Relaxed point defects in Ta2N3 (Pnma)

Each is one defect in a periodic cell, named by the atoms that it adds and removes. Nearby atoms may have rearranged, and its site needn't be the most stable one. Unless it was free, the lattice is the bulk crystal's, which may come from another functional.

One N vacancy (N47Ta32), relaxed in r2SCAN:
79
Lattice="0 5.9621 8.1478 0 5.9621 -8.1478 -8.1898 -5.9621 0" pbc="T T T"
N -1.002 5.207 -7.729
Ta -0.032 6.707 -6.457
N -1.789 3.728 -5.681
Ta -3.958 3.716 -5.612
N -7.75 -0.73 -5.108
N -7.75 2.221 -5.108
N -5.133 2.208 -4.569
Ta -1.569 2.243 -4.101
Ta -1.604 5.203 -4.093
Ta -6.559 0.745 -3.875
Ta -6.581 3.721 -3.903
N -3.064 0.745 -3.659
N -3.113 3.73 -3.699
N -3.117 6.707 -3.711
N -0.406 6.707 -3.052
N -0.389 3.718 -3.037
Ta -4.273 -0.736 -2.616
Ta -4.273 2.226 -2.616
Ta -4.266 5.226 -2.611
N -6.39 -0.74 -2.38
N -6.39 2.23 -2.38
N -6.38 5.233 -2.344
N -2.282 2.243 -1.635
N -2.291 5.207 -1.64
N -2.291 8.208 -1.64
Ta -0.165 2.215 -1.48
Ta -0.206 5.231 -1.507
Ta -0.206 8.183 -1.507
N -4.457 -2.213 -1.068
N -4.457 3.703 -1.068
N -4.452 0.745 -1.049
N -4.441 6.707 -1.038
N -7.24 -2.218 -0.407
N -7.242 0.745 -0.4
N -7.24 3.709 -0.407
Ta -5.621 -3.655 -0.103
Ta -2.506 0.745 -0.113
Ta -5.621 5.146 -0.103
Ta -2.506 6.707 -0.051
Ta -5.693 -0.731 -0.046
Ta -5.693 2.221 -0.046
Ta -2.525 3.716 -0.033
Ta -2.525 9.698 -0.033
N -1.002 2.246 0.419
N -1.005 5.204 0.416
N -1.005 8.211 0.416
N -3.715 -0.753 1.004
N -3.715 2.243 1.004
N -3.761 5.271 1.023
N -3.761 8.144 1.023
N -5.86 -2.275 1.49
Ta -7.986 -2.201 1.535
N -5.865 0.745 1.5
Ta -7.986 3.692 1.535
N -5.86 3.766 1.49
Ta -7.99 0.745 1.553
Ta -3.998 0.745 2.508
N -1.856 0.745 2.464
Ta -3.958 3.737 2.535
N -1.789 3.724 2.467
N -1.782 6.707 2.466
Ta -3.859 6.707 2.601
N -7.763 -0.748 3.064
N -7.763 2.239 3.064
N -5.134 -0.757 3.622
N -5.134 2.248 3.622
N -5.133 5.245 3.579
Ta -1.569 5.21 4.047
Ta -1.604 2.25 4.055
Ta -6.581 3.732 4.244
Ta -6.57 0.745 4.254
N -3.113 3.723 4.449
N -0.389 3.735 5.111
N -0.376 6.707 5.099
Ta -4.266 2.227 5.537
N -6.38 2.219 5.804
N -2.282 5.21 6.512
Ta -0.165 5.237 6.668
N -7.094 0.745 8.054

Cu in place of one Ta atom (CuN48Ta31), relaxed in r2SCAN:
80
Lattice="0 5.9621 8.1478 0 5.9621 -8.1478 -8.1898 -5.9621 0" pbc="T T T"
N -1.031 5.11 -7.761
N -5.721 0.747 -6.616
Cu -7.741 0.747 -6.511
N -1.819 3.721 -5.656
Ta -3.931 3.699 -5.598
N -7.827 -0.771 -5.071
N -7.827 2.265 -5.07
N -5.092 2.206 -4.476
Ta -6.638 0.747 -4.082
Ta -1.589 2.239 -4.064
Ta -1.58 5.216 -4.1
Ta -6.581 3.728 -4.013
N -3.123 0.747 -3.664
N -3.111 3.717 -3.674
N -3.133 6.709 -3.657
N -0.391 6.709 -3.061
N -0.366 3.723 -3.022
Ta -4.274 5.178 -2.568
Ta -4.272 -0.77 -2.548
N -6.384 -0.721 -2.451
N -6.384 2.215 -2.45
Ta -4.272 2.264 -2.548
N -6.383 5.228 -2.492
N -2.278 2.243 -1.632
N -2.275 5.191 -1.65
N -2.275 8.227 -1.65
Ta -0.151 2.185 -1.484
Ta -0.156 5.253 -1.521
Ta -0.156 8.165 -1.52
N -4.459 6.709 -1.063
N -4.5 -2.241 -1.018
N -4.453 0.747 -1.005
N -4.501 3.735 -1.018
N -7.204 -2.242 -0.393
N -7.189 0.747 -0.391
N -7.204 3.736 -0.392
Ta -2.532 3.733 -0.054
Ta -2.48 6.709 -0.117
Ta -2.532 9.686 -0.054
Ta -5.685 -3.757 0.048
Ta -5.675 -0.748 0.032
Ta -2.418 0.747 0.02
Ta -5.675 2.242 0.031
Ta -5.685 5.251 0.049
N -1.031 2.346 0.386
N -0.989 5.216 0.405
N -0.989 8.202 0.406
N -3.733 -0.761 1.037
N -3.733 2.255 1.037
N -3.671 5.214 1.005
N -3.671 8.205 1.005
Ta -8.063 -2.307 1.544
Ta -8.052 0.746 1.525
Ta -8.063 3.802 1.545
N -5.916 -2.278 1.616
N -5.952 0.747 1.638
N -5.917 3.772 1.615
N -1.906 0.747 2.451
N -1.819 3.735 2.492
Ta -3.931 3.758 2.549
Ta -3.882 6.709 2.534
N -1.768 6.709 2.513
Ta -3.942 0.747 2.554
N -7.821 -0.765 3.039
N -7.821 2.259 3.039
N -5.079 -0.743 3.648
N -5.078 2.237 3.648
N -5.092 5.25 3.672
Ta -1.58 2.24 4.049
Ta -6.628 0.747 4.06
Ta -6.581 3.728 4.136
Ta -1.589 5.217 4.083
N -3.111 3.739 4.474
N -0.366 3.733 5.126
N -0.372 6.709 5.097
Ta -4.274 2.278 5.58
N -6.383 2.228 5.655
N -2.278 5.213 6.516
Ta -0.151 5.272 6.664
N -7.157 0.747 7.682

Cu in place of one N atom (CuN47Ta32, net moment 1.1 μB), relaxed in r2SCAN:
80
Lattice="0 5.9621 8.1478 0 5.9621 -8.1478 -8.1898 -5.9621 0" pbc="T T T"
N -1.033 5.181 -7.72
Ta -0.049 6.635 -6.542
Cu -6.099 1.754 -6.09
Ta -3.889 3.74 -5.639
N -1.759 3.71 -5.625
N -7.782 -0.752 -5.089
N -7.774 2.22 -5.075
N -5.082 2.239 -4.516
Ta -1.559 2.23 -4.052
Ta -1.591 5.194 -4.063
Ta -6.576 3.738 -3.89
Ta -6.578 0.707 -3.81
N -3.078 0.748 -3.67
N -3.115 3.715 -3.7
N -3.131 6.693 -3.709
N -0.366 3.704 -3.03
N -0.39 6.687 -3.022
Ta -4.27 -0.735 -2.613
Ta -4.272 2.216 -2.59
Ta -4.266 5.202 -2.601
N -6.384 -0.779 -2.378
N -6.386 2.226 -2.358
N -6.376 5.212 -2.383
N -2.286 2.234 -1.676
N -2.294 5.196 -1.676
N -2.283 8.187 -1.693
Ta -0.175 2.199 -1.475
Ta -0.194 5.198 -1.488
Ta -0.183 8.183 -1.491
N -4.448 -2.211 -1.094
N -4.464 6.694 -1.067
N -4.466 0.735 -1.042
N -4.476 3.709 -1.048
N -7.24 -2.244 -0.401
N -7.226 0.722 -0.387
N -7.227 3.717 -0.383
Ta -5.637 -3.686 -0.224
Ta -2.509 0.733 -0.168
Ta -2.5 3.71 -0.109
Ta -5.644 5.171 -0.063
Ta -2.492 6.706 -0.129
Ta -2.494 9.676 -0.126
Ta -5.683 -0.75 -0.025
Ta -5.685 2.225 -0.019
N -1.021 2.223 0.435
N -1.02 5.202 0.437
N -1.006 8.187 0.422
N -3.682 -0.756 0.993
N -3.7 2.24 1.007
N -3.714 5.244 0.996
N -3.684 8.177 0.978
Ta -8.028 -2.218 1.544
N -5.842 -2.25 1.502
Ta -8.006 0.729 1.55
N -5.864 0.73 1.53
Ta -8.005 3.684 1.545
N -5.868 3.762 1.534
Ta -3.963 0.732 2.497
N -1.834 0.747 2.527
N -1.762 3.706 2.52
Ta -3.93 3.755 2.519
N -1.739 6.704 2.523
Ta -3.801 6.662 2.556
N -7.763 -0.759 3.066
N -7.759 2.223 3.07
N -5.108 -0.764 3.624
N -5.105 2.234 3.61
N -5.115 5.237 3.604
Ta -1.584 2.234 4.096
Ta -1.573 5.201 4.074
Ta -6.577 0.734 4.191
Ta -6.586 3.716 4.185
N -3.12 3.709 4.442
N -0.371 3.719 5.116
N -0.352 6.697 5.109
Ta -4.247 2.222 5.509
N -6.358 2.216 5.753
N -2.282 5.211 6.453
Ta -0.173 5.219 6.666
N -7.201 0.69 7.856

One interstitial He atom (HeN48Ta32, net moment 2.4 μB), relaxed in r2SCAN with the lattice free:
81
Lattice="0.134 -5.9668 -8.2592 -8.156 -5.9668 0.1343 -8.1561 5.9668 0.1343" pbc="T T T"
Ta -2.375 -5.225 -8.094
Ta -10.531 -8.207 -7.959
Ta -10.543 -5.223 -7.961
Ta -10.543 -2.242 -7.961
N -8.957 -9.699 -7.643
N -8.953 -6.711 -7.644
N -8.966 -3.732 -7.642
N -8.953 -0.754 -7.644
N -3.622 -6.704 -7.157
N -3.63 -3.732 -7.15
N -11.778 -6.727 -7.023
N -11.829 -3.732 -7.003
N -5.768 -8.072 -6.731
N -5.768 -5.213 -6.66
N -5.768 -2.252 -6.66
Ta -7.824 -8.199 -6.574
N -13.924 -5.359 -6.596
Ta -7.816 -5.216 -6.558
Ta -7.816 -2.248 -6.558
Ta -7.824 0.734 -6.574
N -1.733 -5.223 -5.826
N -9.889 -8.209 -5.691
N -9.898 -5.218 -5.692
He -14.071 -3.732 -5.75
N -9.898 -2.247 -5.692
Ta -3.879 -5.225 -5.577
Ta -3.879 -2.24 -5.577
Ta -12.032 -5.256 -5.434
Ta -12.032 -2.209 -5.434
N -7.658 -6.713 -5.029
N -7.656 -3.732 -5.025
N -7.658 -0.752 -5.029
N -15.831 -3.732 -4.882
N -5.049 -6.715 -4.432
N -5.043 -3.732 -4.44
N -5.049 -0.75 -4.432
Ta -1.56 -3.732 -4.315
Ta -9.72 -6.716 -4.19
N -13.145 -3.732 -4.192
Ta -9.722 -3.732 -4.176
Ta -9.72 -0.749 -4.19
Ta -6.491 -5.225 -3.83
Ta -6.491 -2.24 -3.83
Ta -6.495 0.74 -3.786
Ta -14.651 -2.238 -3.652
N -2.981 -2.243 -3.643
N -11.131 -5.23 -3.505
N -11.131 -2.235 -3.505
N -11.138 0.745 -3.509
N -0.385 -2.24 -3.062
N -8.537 -5.225 -2.939
N -8.537 -2.24 -2.939
N -8.541 0.742 -2.928
Ta -4.13 -3.732 -2.526
Ta -4.124 -0.751 -2.522
Ta -12.28 -0.747 -2.388
Ta -12.273 -3.732 -2.338
N -6.279 -3.732 -2.299
N -6.285 -0.747 -2.289
N -6.297 2.234 -2.261
N -14.441 -0.751 -2.155
Ta -8.387 -6.715 -1.416
Ta -8.386 -3.732 -1.419
Ta -8.387 -0.75 -1.416
N -2.27 -0.75 -1.421
Ta -8.387 2.234 -1.405
N -10.413 -3.732 -1.292
N -10.427 -0.748 -1.287
N -10.435 2.234 -1.286
N -4.406 -2.237 -0.968
N -4.395 0.743 -0.952
N -12.551 -2.242 -0.818
N -12.562 0.739 -0.834
N -7.247 -5.222 -0.35
N -7.247 -2.243 -0.35
N -7.237 0.742 -0.322
N -7.237 3.727 -0.322
Ta -5.666 -3.732 -0.049
Ta -5.66 -0.731 -0.015
Ta -5.666 2.234 0.024
Ta -13.816 -0.767 0.119

O in place of one N atom (N47OTa32), relaxed in r2SCAN:
80
Lattice="0 5.9621 8.1478 0 5.9621 -8.1478 -8.1898 -5.9621 0" pbc="T T T"
N -0.996 5.221 -7.736
O -5.807 0.749 -6.675
Ta -8.069 0.743 -6.556
N -1.797 3.735 -5.692
Ta -3.964 3.716 -5.609
N -7.756 -0.728 -5.093
N -7.759 2.222 -5.097
N -5.123 2.22 -4.526
Ta -1.58 2.242 -4.113
Ta -1.58 5.217 -4.107
Ta -6.567 3.726 -3.905
Ta -6.554 0.747 -3.844
N -3.086 0.746 -3.682
N -3.104 3.734 -3.695
N -3.102 6.708 -3.71
N -0.39 3.729 -3.048
N -0.394 6.71 -3.034
Ta -4.261 -0.739 -2.589
Ta -4.26 2.234 -2.589
Ta -4.261 5.227 -2.59
N -6.385 -0.749 -2.358
N -6.384 2.243 -2.357
N -6.385 5.216 -2.365
N -2.285 2.24 -1.629
N -2.283 5.223 -1.625
N -2.285 8.196 -1.623
Ta -0.188 2.236 -1.508
Ta -0.192 5.211 -1.507
Ta -0.192 8.207 -1.508
N -4.453 -2.237 -1.033
N -4.444 0.747 -1.03
N -4.453 3.732 -1.033
N -4.448 6.709 -1.028
N -7.235 -2.237 -0.387
N -7.24 0.748 -0.389
N -7.235 3.73 -0.387
Ta -5.667 -3.698 -0.06
Ta -5.669 5.192 -0.054
Ta -5.684 -0.742 -0.034
Ta -2.521 0.747 -0.04
Ta -5.682 2.236 -0.038
Ta -2.506 3.728 -0.029
Ta -2.517 6.709 -0.019
Ta -2.506 9.69 -0.029
N -0.995 2.235 0.413
N -0.991 5.219 0.415
N -0.989 8.2 0.416
N -3.715 -0.749 1.018
N -3.712 2.243 1.015
N -3.718 5.225 1.019
N -3.716 8.193 1.016
N -5.868 -2.251 1.516
N -5.867 0.749 1.513
N -5.867 3.74 1.516
Ta -7.992 -2.227 1.555
Ta -7.994 0.744 1.559
Ta -7.992 3.728 1.556
N -1.8 0.745 2.446
Ta -3.976 0.751 2.527
Ta -3.963 3.73 2.538
N -1.797 3.725 2.455
N -1.812 6.707 2.45
Ta -3.918 6.713 2.568
N -7.773 -0.742 3.063
N -7.775 2.236 3.06
N -5.118 -0.747 3.63
N -5.121 2.24 3.631
N -5.12 5.236 3.62
Ta -1.584 2.239 4.032
Ta -1.575 5.214 4.044
Ta -6.567 3.731 4.242
Ta -6.56 0.747 4.257
N -3.104 3.724 4.452
N -0.39 3.726 5.1
N -0.384 6.71 5.106
Ta -4.26 2.229 5.557
N -6.383 2.24 5.784
N -2.282 5.216 6.516
Ta -0.187 5.22 6.641
N -7.233 0.748 7.804

F in place of one N atom (FN47Ta32), relaxed in r2SCAN:
80
Lattice="0 5.9621 8.1478 0 5.9621 -8.1478 -8.1898 -5.9621 0" pbc="T T T"
N -1.014 5.206 -7.731
F -5.752 0.745 -6.615
Ta -0.032 6.707 -6.495
N -1.792 3.733 -5.686
Ta -3.959 3.704 -5.609
N -7.75 -0.719 -5.109
N -7.75 2.21 -5.109
N -5.122 2.202 -4.536
Ta -1.572 2.248 -4.102
Ta -1.59 5.207 -4.095
Ta -6.57 3.722 -3.897
Ta -6.551 0.745 -3.834
N -3.064 0.745 -3.656
N -3.109 3.737 -3.7
N -3.114 6.707 -3.717
N -0.388 3.726 -3.04
N -0.404 6.707 -3.043
Ta -4.268 -0.744 -2.598
Ta -4.268 2.235 -2.598
Ta -4.266 5.224 -2.609
N -6.392 -0.746 -2.359
N -6.392 2.236 -2.359
N -6.382 5.22 -2.355
N -2.291 2.252 -1.64
N -2.293 5.213 -1.634
N -2.293 8.202 -1.634
Ta -0.19 2.202 -1.492
Ta -0.2 5.228 -1.508
Ta -0.2 8.186 -1.508
N -4.47 -2.231 -1.049
N -4.455 0.745 -1.04
N -4.47 3.721 -1.049
N -4.459 6.707 -1.03
N -7.248 -2.231 -0.396
N -7.241 0.745 -0.392
N -7.248 3.722 -0.396
Ta -5.649 -3.653 -0.114
Ta -2.519 0.745 -0.112
Ta -5.649 5.144 -0.114
Ta -2.51 6.707 -0.054
Ta -5.695 -0.734 -0.034
Ta -5.695 2.225 -0.034
Ta -2.521 3.726 -0.018
Ta -2.521 9.688 -0.018
N -1.014 2.246 0.417
N -1.002 5.21 0.415
N -1.002 8.205 0.415
N -3.718 -0.754 1.011
N -3.718 2.245 1.011
N -3.724 5.242 1.011
N -3.724 8.173 1.011
N -5.863 -2.271 1.495
Ta -7.988 -2.212 1.547
N -5.868 0.745 1.509
Ta -7.988 3.702 1.547
N -5.863 3.762 1.495
Ta -7.992 0.745 1.558
Ta -3.998 0.745 2.509
N -1.844 0.745 2.456
Ta -3.959 3.749 2.538
N -1.792 3.72 2.462
N -1.775 6.707 2.471
Ta -3.836 6.707 2.606
N -7.763 -0.75 3.066
N -7.763 2.24 3.066
N -5.128 -0.751 3.62
N -5.128 2.242 3.62
N -5.122 5.25 3.612
Ta -1.572 5.205 4.046
Ta -1.59 2.245 4.053
Ta -6.569 0.745 4.255
Ta -6.57 3.731 4.251
N -3.109 3.716 4.448
N -0.388 3.727 5.108
N -0.379 6.707 5.101
Ta -4.266 2.228 5.539
N -6.382 2.233 5.793
N -2.291 5.201 6.508
Ta -0.19 5.251 6.656
N -7.206 0.745 7.892

P in place of one N atom (N47PTa32), relaxed in r2SCAN:
80
Lattice="0 5.9621 8.1478 0 5.9621 -8.1478 -8.1898 -5.9621 0" pbc="T T T"
N -1.047 5.203 -7.692
Ta -0.072 6.71 -6.586
P -5.945 0.747 -6.414
Ta -3.898 3.71 -5.64
N -1.761 3.71 -5.597
N -7.854 -0.774 -5.066
N -7.851 2.267 -5.065
N -5.075 2.277 -4.483
Ta -1.554 2.249 -4.037
Ta -6.616 3.721 -4.044
Ta -1.594 5.21 -4.03
Ta -6.603 0.748 -3.947
N -3.135 3.733 -3.685
N -3.136 6.709 -3.681
N -3.063 0.748 -3.629
N -0.356 3.711 -3.031
N -0.369 6.709 -3.007
Ta -4.281 -0.707 -2.576
Ta -4.282 2.201 -2.575
Ta -4.255 5.252 -2.594
N -6.382 -0.764 -2.435
N -6.385 2.258 -2.438
N -6.349 5.2 -2.417
N -2.297 2.24 -1.698
N -2.271 5.234 -1.686
N -2.27 8.185 -1.687
Ta -0.188 2.221 -1.473
Ta -0.163 5.169 -1.493
Ta -0.162 8.248 -1.493
N -4.458 -2.211 -1.068
N -4.458 3.704 -1.068
N -4.495 0.748 -1.027
N -4.47 6.709 -1.048
N -7.221 -2.22 -0.39
N -7.216 0.746 -0.396
N -7.22 3.715 -0.391
Ta -2.495 0.747 -0.202
Ta -2.467 3.724 -0.174
Ta -2.468 9.695 -0.171
Ta -5.688 -3.66 -0.113
Ta -5.686 5.155 -0.115
Ta -2.534 6.71 -0.068
Ta -5.678 -0.736 0.034
Ta -5.682 2.23 0.044
N -1.012 5.243 0.425
N -1.014 8.176 0.423
N -1.048 2.253 0.455
N -3.684 -0.744 1.018
N -3.686 2.238 1.021
N -3.667 5.217 0.997
N -3.672 8.2 0.999
Ta -8.052 -2.21 1.541
Ta -8.007 0.753 1.538
Ta -8.05 3.699 1.54
N -5.891 -2.218 1.567
N -5.88 0.744 1.592
N -5.889 3.716 1.57
Ta -3.935 0.744 2.51
Ta -3.897 3.754 2.507
N -1.713 6.712 2.535
N -1.833 0.75 2.583
N -1.759 3.741 2.551
Ta -3.734 6.704 2.62
N -7.779 -0.741 3.066
N -7.777 2.236 3.069
N -5.09 -0.762 3.643
N -5.088 2.255 3.641
N -5.077 5.18 3.665
Ta -1.591 2.246 4.122
Ta -6.616 3.735 4.103
Ta -1.557 5.207 4.103
Ta -6.575 0.746 4.164
N -3.134 3.721 4.463
N -0.356 3.746 5.117
N -0.33 6.709 5.114
Ta -4.255 2.204 5.554
N -6.349 2.257 5.73
N -2.3 5.217 6.453
Ta -0.189 5.236 6.674
N -7.218 0.746 7.766

H in place of one N atom (HN47Ta32), relaxed in r2SCAN:
80
Lattice="0 5.9621 8.1478 0 5.9621 -8.1478 -8.1898 -5.9621 0" pbc="T T T"
N -1.012 5.209 -7.731
Ta -0.018 6.71 -6.485
N -1.792 3.736 -5.677
Ta -3.956 3.723 -5.606
N -7.743 -0.716 -5.101
N -7.743 2.21 -5.1
N -5.132 2.204 -4.556
Ta -1.576 2.245 -4.097
Ta -1.598 5.209 -4.087
Ta -6.579 3.725 -3.907
Ta -6.559 0.747 -3.84
N -3.083 0.747 -3.675
N -3.116 3.737 -3.694
N -3.118 6.709 -3.705
N -0.388 3.726 -3.037
N -0.405 6.709 -3.037
Ta -4.272 -0.739 -2.606
Ta -4.272 2.233 -2.606
Ta -4.27 5.226 -2.593
N -6.389 -0.744 -2.363
N -6.389 2.239 -2.364
N -6.386 5.231 -2.352
N -2.286 2.248 -1.647
N -2.288 5.213 -1.632
N -2.287 8.205 -1.633
Ta -0.176 2.205 -1.489
Ta -0.194 5.229 -1.503
Ta -0.194 8.19 -1.502
N -4.461 -2.226 -1.045
N -4.452 0.747 -1.045
N -4.461 3.719 -1.045
N -4.449 6.709 -1.024
N -7.237 -2.235 -0.388
N -7.234 0.747 -0.391
N -7.237 3.729 -0.389
Ta -5.636 -3.687 -0.064
Ta -2.511 0.747 -0.117
Ta -5.636 5.18 -0.065
Ta -5.686 -0.741 -0.037
Ta -5.687 2.235 -0.036
Ta -2.52 3.724 -0.023
Ta -2.497 6.709 -0.047
Ta -2.52 9.694 -0.024
N -1.012 2.247 0.416
N -0.993 5.207 0.418
N -0.994 8.211 0.418
N -3.714 -0.746 1.009
N -3.715 2.241 1.011
N -3.718 5.239 1.015
N -3.719 8.179 1.016
H -5.619 6.708 1.379
N -5.858 -2.265 1.514
Ta -7.979 -2.222 1.545
N -5.866 0.746 1.511
Ta -7.98 3.714 1.545
N -5.859 3.761 1.514
Ta -7.991 0.748 1.56
Ta -3.996 0.746 2.513
N -1.838 0.748 2.474
Ta -3.955 3.737 2.542
N -1.792 3.719 2.471
N -1.789 6.71 2.465
Ta -3.882 6.708 2.57
N -7.769 -0.745 3.063
N -7.768 2.239 3.064
N -5.13 -0.749 3.631
N -5.129 2.244 3.63
N -5.133 5.252 3.592
Ta -1.578 5.212 4.047
Ta -1.596 2.247 4.064
Ta -6.579 3.731 4.242
Ta -6.568 0.747 4.256
N -3.115 3.719 4.454
N -0.388 3.731 5.111
N -0.382 6.709 5.098
Ta -4.271 2.23 5.555
N -6.387 2.225 5.795
N -2.287 5.208 6.502
Ta -0.176 5.25 6.658
N -7.184 0.747 7.937

As in place of one N atom (AsN47Ta32), relaxed in r2SCAN:
80
Lattice="0 5.9621 8.1478 0 5.9621 -8.1478 -8.1898 -5.9621 0" pbc="T T T"
N -1.055 5.2 -7.689
Ta -0.118 6.709 -6.586
As -5.949 0.747 -6.392
Ta -3.897 3.703 -5.644
N -1.758 3.711 -5.594
N -7.861 -0.778 -5.059
N -7.859 2.272 -5.058
N -5.078 2.28 -4.481
Ta -1.548 2.251 -4.034
Ta -6.615 3.719 -4.037
Ta -1.594 5.206 -4.023
Ta -6.613 0.747 -3.907
N -3.135 3.733 -3.688
N -3.138 6.709 -3.681
N -3.052 0.748 -3.62
N -0.355 3.71 -3.025
N -0.375 6.709 -2.998
Ta -4.28 -0.706 -2.579
Ta -4.28 2.2 -2.578
Ta -4.252 5.254 -2.603
N -6.383 -0.764 -2.423
N -6.384 2.258 -2.424
N -6.346 5.195 -2.415
N -2.297 2.241 -1.7
N -2.272 5.231 -1.69
N -2.271 8.187 -1.69
Ta -0.192 2.217 -1.469
Ta -0.167 5.171 -1.488
Ta -0.167 8.247 -1.488
N -4.456 -2.206 -1.075
N -4.456 3.7 -1.075
N -4.471 6.709 -1.057
N -4.493 0.747 -1.029
N -7.228 -2.219 -0.392
N -7.219 0.747 -0.396
N -7.228 3.714 -0.393
Ta -2.501 0.747 -0.213
Ta -2.468 3.724 -0.173
Ta -2.469 9.694 -0.172
Ta -5.688 -3.643 -0.148
Ta -5.687 5.137 -0.149
Ta -2.536 6.709 -0.082
Ta -5.68 -0.733 0.032
Ta -5.682 2.228 0.037
N -1.014 5.244 0.428
N -1.015 8.174 0.427
N -1.056 2.256 0.459
N -3.684 -0.744 1.018
N -3.686 2.238 1.02
N -3.662 5.219 0.992
N -3.664 8.2 0.993
Ta -8.049 -2.207 1.544
Ta -8.002 0.75 1.539
Ta -8.048 3.699 1.543
N -5.884 -2.219 1.552
N -5.879 0.746 1.584
N -5.883 3.714 1.553
Ta -3.942 0.746 2.507
Ta -3.896 3.757 2.503
N -1.691 6.71 2.547
N -1.846 0.749 2.593
N -1.757 3.743 2.554
Ta -3.691 6.707 2.63
N -7.772 -0.744 3.068
N -7.771 2.238 3.07
N -5.091 -0.764 3.636
N -5.09 2.257 3.635
N -5.079 5.177 3.667
Ta -1.592 2.251 4.126
Ta -6.615 3.737 4.111
Ta -1.55 5.205 4.11
Ta -6.572 0.747 4.17
N -3.134 3.723 4.46
N -0.355 3.746 5.123
N -0.325 6.709 5.116
Ta -4.252 2.202 5.544
N -6.346 2.261 5.732
N -2.299 5.215 6.449
Ta -0.193 5.24 6.678
N -7.219 0.747 7.757

S in place of one N atom (N47STa32), relaxed in r2SCAN:
80
Lattice="0 5.9621 8.1478 0 5.9621 -8.1478 -8.1898 -5.9621 0" pbc="T T T"
N -1.047 5.207 -7.693
Ta -0.079 6.713 -6.57
S -5.895 0.747 -6.47
Ta -3.897 3.708 -5.637
N -1.754 3.713 -5.593
N -7.832 -0.75 -5.078
N -7.829 2.242 -5.076
N -5.069 2.255 -4.471
Ta -6.618 3.722 -4.056
Ta -1.556 2.248 -4.034
Ta -1.588 5.212 -4.038
Ta -6.582 0.747 -3.924
N -3.135 3.735 -3.687
N -3.129 6.709 -3.696
N -3.062 0.748 -3.628
N -0.355 3.714 -3.039
N -0.361 6.709 -3.01
Ta -4.279 -0.706 -2.564
Ta -4.28 2.201 -2.564
Ta -4.255 5.256 -2.599
N -6.388 -0.766 -2.429
N -6.391 2.259 -2.431
N -6.351 5.199 -2.41
N -2.302 2.241 -1.7
N -2.276 5.237 -1.692
N -2.275 8.181 -1.692
Ta -0.196 2.222 -1.473
Ta -0.166 5.167 -1.495
Ta -0.165 8.25 -1.494
N -4.467 -2.218 -1.063
N -4.468 3.711 -1.063
N -4.5 0.748 -1.021
N -4.474 6.709 -1.048
N -7.224 -2.219 -0.384
N -7.218 0.745 -0.393
N -7.222 3.715 -0.386
Ta -2.498 0.747 -0.201
Ta -2.464 3.726 -0.175
Ta -2.465 9.692 -0.173
Ta -5.685 -3.646 -0.125
Ta -5.683 5.141 -0.128
Ta -2.532 6.71 -0.084
Ta -5.685 -0.734 0.042
Ta -5.689 2.228 0.051
N -1.018 5.245 0.423
N -1.019 8.174 0.421
N -1.05 2.25 0.454
N -3.686 -0.752 1.019
N -3.688 2.247 1.022
N -3.669 5.216 0.995
N -3.673 8.201 0.998
Ta -8.051 -2.21 1.542
Ta -8.011 0.752 1.542
Ta -8.05 3.698 1.54
N -5.903 -2.236 1.582
N -5.872 0.745 1.591
N -5.902 3.735 1.584
Ta -3.942 0.743 2.505
Ta -3.896 3.758 2.511
N -1.717 6.711 2.54
N -1.835 0.75 2.56
N -1.752 3.737 2.556
Ta -3.727 6.702 2.621
N -7.779 -0.734 3.071
N -7.777 2.228 3.074
N -5.092 -0.767 3.643
N -5.09 2.259 3.642
N -5.071 5.203 3.677
Ta -1.585 2.244 4.115
Ta -6.618 3.733 4.091
Ta -1.56 5.208 4.105
Ta -6.571 0.746 4.182
N -3.134 3.719 4.462
N -0.355 3.742 5.109
N -0.334 6.708 5.117
Ta -4.255 2.199 5.549
N -6.352 2.258 5.737
N -2.305 5.215 6.451
Ta -0.196 5.234 6.674
N -7.234 0.747 7.778

B in place of one N atom (BN47Ta32), relaxed in r2SCAN:
80
Lattice="0 5.9621 8.1478 0 5.9621 -8.1478 -8.1898 -5.9621 0" pbc="T T T"
N -1.025 5.231 -7.705
Ta -8.049 0.747 -6.607
N -5.903 0.747 -6.549
Ta -3.904 3.748 -5.626
N -1.767 3.744 -5.563
N -7.796 -0.733 -5.069
N -7.796 2.227 -5.069
N -5.096 2.24 -4.5
Ta -6.615 0.747 -4.012
Ta -1.598 2.248 -4.015
Ta -6.599 3.741 -4.039
Ta -1.566 5.218 -4.002
N -3.164 0.747 -3.659
N -3.147 3.741 -3.676
N -3.099 6.709 -3.661
N -0.337 3.732 -3.037
N -0.319 6.709 -2.998
Ta -4.272 -0.746 -2.589
Ta -4.272 2.24 -2.589
Ta -4.28 5.263 -2.603
N -6.343 -0.773 -2.413
N -6.343 2.267 -2.413
N -6.382 5.217 -2.446
N -2.276 2.253 -1.705
N -2.25 5.243 -1.68
N -2.25 8.175 -1.68
Ta -0.164 2.246 -1.49
Ta -0.121 5.209 -1.428
Ta -0.121 8.209 -1.428
N -4.442 -2.293 -1.069
N -4.461 0.747 -1.08
N -4.442 3.787 -1.069
N -4.468 6.709 -1.029
N -7.194 -2.29 -0.378
N -7.194 3.784 -0.377
B -7.051 0.747 -0.209
Ta -2.486 0.747 -0.177
Ta -2.459 3.736 -0.166
Ta -2.459 9.683 -0.166
Ta -5.614 -0.869 -0.064
Ta -5.614 2.363 -0.064
Ta -2.508 6.709 -0.146
Ta -5.68 -3.753 0.032
Ta -5.68 5.247 0.032
N -1.025 2.225 0.443
N -1.039 5.183 0.485
N -1.039 8.236 0.485
N -3.675 -0.724 1.019
N -3.676 2.218 1.019
N -3.688 5.216 1.024
N -3.688 8.202 1.025
N -6.224 0.747 1.141
Ta -8.054 -2.268 1.561
N -5.908 -2.243 1.598
N -5.908 3.737 1.598
Ta -8.054 3.761 1.561
Ta -0.07 6.709 1.635
Ta -3.825 0.747 2.531
Ta -3.904 3.708 2.522
Ta -3.948 6.709 2.534
N -1.765 0.747 2.585
N -1.767 3.712 2.584
N -1.869 6.709 2.595
N -7.815 -0.731 3.057
N -7.815 2.225 3.057
N -5.103 -0.694 3.569
N -5.102 2.188 3.569
N -5.096 5.216 3.648
Ta -1.566 2.238 4.146
Ta -6.599 3.715 4.108
Ta -1.598 5.208 4.132
Ta -6.565 0.747 4.235
N -3.146 3.715 4.472
N -0.338 3.724 5.111
N -0.374 6.709 5.122
Ta -4.28 2.193 5.545
N -6.382 2.239 5.702
N -2.276 5.203 6.443
Ta -0.164 5.21 6.657
N -7.209 0.747 7.756
